Relaxed structures: Zn0.5Cd0.5Se/Cd0.375Mg0.625S0.625Se0.125Te0.25 on InP(001)

Each layer is strained to the substrate's lattice, and an alloy is one quasirandom cell.

Bulk Cd0.375Mg0.625S0.625Se0.125Te0.25, strained in its (001) plane (6 Cd, 10 Mg, 10 S, 2 Se and 4 Te atoms), relaxed in r2SCAN+rVV10:
32
Lattice="8.3226 0 0 0 8.3226 0 0 0 12.0166" pbc="T T T"
Mg 4.238 8.1 0.823
Mg 4.164 4.331 0.917
Mg 8.283 4.334 0.937
Mg 8.262 8.147 0.857
S 2.08 4.202 2.222
Se 2.103 8.265 2.24
S 6.214 4.254 2.27
S 6.234 8.204 2.282
Mg 6.167 2.082 3.458
Mg 2.188 2.142 3.556
Mg 6.241 6.202 3.756
Cd 2.065 6.177 3.871
Se 4.21 2.138 5.116
Te 8.302 2.205 5.173
S 4.251 6.188 5.165
S 8.218 6.154 5.201
Cd 4.296 8.276 6.598
Cd 8.183 8.216 6.674
Cd 4.176 4.227 6.786
Mg 8.322 4.386 6.87
S 6.286 4.212 8.244
S 2.054 4.347 8.24
Te 2.104 8.195 8.284
S 6.216 8.26 8.284
Mg 6.245 2.081 9.452
Cd 2.069 2.256 9.679
Cd 6.242 6.216 9.857
Mg 2.08 6.066 10.016
S 4.148 6.179 11.35
Te 4.263 2.096 11.352
Te 8.21 2.11 11.361
S 0.014 6.206 11.376

A superlattice of the two layers (19 Cd, 17 Mg, 15 S, 28 Se, 5 Te and 12 Zn atoms), relaxed in r2SCAN:
96
Lattice="8.3226 0 0 0 8.3226 0 0 0 35.6191" pbc="T T T"
Cd 4.136 0 0.706
Cd 4.152 4.158 0.711
Cd 0.001 4.254 0.804
Zn 0.019 8.226 0.754
Se 6.342 0.066 2.185
Se 1.976 8.285 2.262
Se 6.21 4.068 2.352
Se 2.103 4.176 2.397
Zn 2.045 2.033 3.663
Zn 6.279 2.017 3.679
Zn 2.056 6.27 3.719
Cd 6.26 6.285 3.779
Se 4.154 1.941 4.978
Se 0.009 2.063 5.09
Se 0.132 6.224 5.248
Se 4.025 6.337 5.167
Zn 0.038 0.03 6.518
Zn 4.118 0.037 6.534
Zn 0.036 4.095 6.534
Cd 4.111 4.078 6.546
Se 6.246 8.322 7.807
Se 2.072 0.117 7.939
Se 6.359 4.149 7.942
Se 1.948 4.034 8.077
Zn 2.042 2.028 9.491
Cd 6.3 2.025 9.507
Cd 2.032 6.286 9.482
Cd 6.298 6.286 9.494
Se 4.047 2.061 10.895
Se 0.133 1.932 11.047
Se 4.161 6.235 11.034
Se 0.007 6.359 11.188
Zn 0.043 0.032 12.625
Cd 4.105 0.036 12.593
Cd 0.059 4.1 12.564
Cd 4.088 4.1 12.572
Se 6.339 0.127 14.02
Se 6.237 4.014 14.089
Se 1.976 0.005 14.175
Se 2.071 4.148 14.273
Zn 6.262 2.057 15.549
Cd 6.273 6.246 15.48
Zn 2.057 2.05 15.597
Zn 2.049 6.266 15.57
Se 4.179 2.051 16.918
Se 8.299 2.072 16.966
Se 0.083 6.233 17.041
Se 4.076 6.251 16.957
Mg 4.147 4.158 18.417
Mg 4.221 8.306 18.442
Mg 8.259 0.005 18.483
Mg 0.012 4.137 18.498
S 2.107 4.125 19.808
S 6.214 4.188 19.781
Se 2.094 0.025 19.868
S 6.224 8.283 19.879
Mg 6.152 2.112 21.109
Mg 2.179 2.16 21.249
Mg 6.243 6.188 21.258
Cd 2.066 6.17 21.388
S 8.212 6.136 22.749
S 4.261 6.192 22.705
Se 4.211 2.147 22.768
Te 8.28 2.208 22.823
Cd 4.295 8.249 24.202
Cd 8.185 8.178 24.268
Cd 4.175 4.27 24.387
Mg 8.317 4.403 24.484
S 6.284 4.231 25.855
S 2.052 4.354 25.852
Te 2.104 8.179 25.902
S 6.219 8.274 25.896
Mg 6.247 2.101 27.07
Cd 2.072 2.253 27.292
Cd 6.239 6.231 27.475
Mg 2.09 6.049 27.65
Te 8.21 2.131 28.984
Te 4.269 2.153 28.981
S 0.014 6.197 28.991
S 4.157 6.193 28.987
Mg 4.246 8.143 30.441
Mg 8.247 8.144 30.466
Mg 8.288 4.35 30.598
Mg 4.209 4.372 30.61
Se 2.096 8.274 31.821
S 2.084 4.25 31.877
S 6.235 8.209 31.902
S 6.253 4.294 32.002
Mg 6.178 2.066 33.106
Mg 2.168 2.151 33.127
Cd 2.051 6.24 33.524
Mg 6.258 6.287 33.483
Se 4.171 2.088 34.681
Te 0.016 2.001 34.798
S 4.222 6.237 34.854
S 8.254 6.349 34.958
